Relaxed structures from a DFT study of the aqueous cleavage of the Si-Cl bond of SiH3-Cl by water; 3 further explicit waters

They can include metastable forms and fragments. Learned potentials proposed many of the starting structures.

The reactants' complex (1 Cl, 11 H, 4 O and 1 Si atoms, singlet), relaxed in B3LYP-D4 in a continuum of water:
17
pbc="F F F"
Si 0.556 -1.982 1.245
Cl 1.004 -2.953 -0.556
O -1.469 1.401 0.939
O -1.698 -0.073 -1.368
O 1.109 2.082 0.263
O 0.92 0.496 -1.979
H 1.287 -0.701 1.249
H 1.009 -2.867 2.337
H -0.905 -1.78 1.284
H -2.09 2.144 0.89
H -1.653 0.855 0.134
H -0.754 0.026 -1.647
H -1.826 -1.023 -1.228
H 1.696 1.694 0.93
H 0.194 1.888 0.587
H 1.523 -0.258 -1.903
H 1.097 1.05 -1.178

The products' complex (1 Cl, 11 H, 4 O and 1 Si atoms, singlet), relaxed in B3LYP-D4 in a continuum of water:
17
pbc="F F F"
Si 1.907 1.169 -1.496
Cl 2.176 -0.168 2.379
O -1.417 0.264 0.339
O 1.002 1.073 -0.101
O -2.183 -1.449 -1.433
O -0.825 -0.931 2.508
H 2.4 -0.172 -1.897
H 3.064 2.075 -1.297
H 0.999 1.71 -2.531
H -1.707 -0.413 -0.369
H -0.504 0.623 0.075
H -1.256 -0.236 1.232
H 1.438 0.694 0.721
H -2.568 -1.016 -2.213
H -1.442 -1.974 -1.78
H 0.144 -0.719 2.57
H -1.228 -0.53 3.295

An intermediate (1 Cl, 11 H, 4 O and 1 Si atoms, singlet), relaxed in B3LYP-D4 in a continuum of water:
17
pbc="F F F"
Si -1.558 1.848 -1.002
Cl -3.436 3.225 -1.261
O 0.033 0.743 -0.857
O 1.344 0.719 1.435
O -0.254 -1.881 -0.877
O 1.189 -2.062 1.498
H -1.772 1.273 -2.342
H -2.173 1.196 0.169
H -0.697 3.026 -0.802
H 0.562 0.832 -0.004
H -0.102 -0.249 -0.963
H 1.379 -0.26 1.549
H 2.27 1.005 1.393
H 0.266 -2.072 -0.061
H 0.205 -2.351 -1.59
H 0.714 -2.443 2.254
H 2.029 -2.548 1.46
